Relaxed crystal structures

Sr4Ta2O9 (P-3c1), relaxed in r2SCAN:
{"group": "P-3c1", "cell": {"a": 5.905, "c": 15.168}, "sites": [["Sr", "4d", "1/3", "2/3", 0.0286], ["Sr", "4d", "1/3", "2/3", 0.3008], ["Ta", "4c", 0, 0, 0.1487], ["O", "6f", 0.2478, 0, 0.25], ["O", "12g", 0.0437, 0.3103, 0.9079]]}

Tl2Ti4O9 (C2/m), relaxed in r2SCAN:
{"group": "C2/m", "cell": {"a": 19.281, "b": 3.764, "c": 12.091, "beta": 106.79}, "sites": [["Tl", "4i", 0.0108, 0, 0.3211], ["Tl", "4i", 0.0836, 0, 0.086], ["Ti", "4i", 0.2545, 0, 0.8326], ["Ti", "4i", 0.2961, 0, 0.6033], ["Ti", "4i", 0.3349, 0, 0.377], ["Ti", "4i", 0.371, 0, 0.1376], ["O", "4i", 0.156, 0, 0.8561], ["O", "4i", 0.1948, 0, 0.6418], ["O", "4i", 0.2314, 0, 0.4222], ["O", "4i", 0.2672, 0, 0.2006], ["O", "4i", 0.3152, 0, 0.9727], ["O", "4i", 0.3342, 0, 0.7575], ["O", "4i", 0.372, 0, 0.5376], ["O", "4i", 0.4092, 0, 0.3177], ["O", "4i", 0.4571, 0, 0.1236]]}
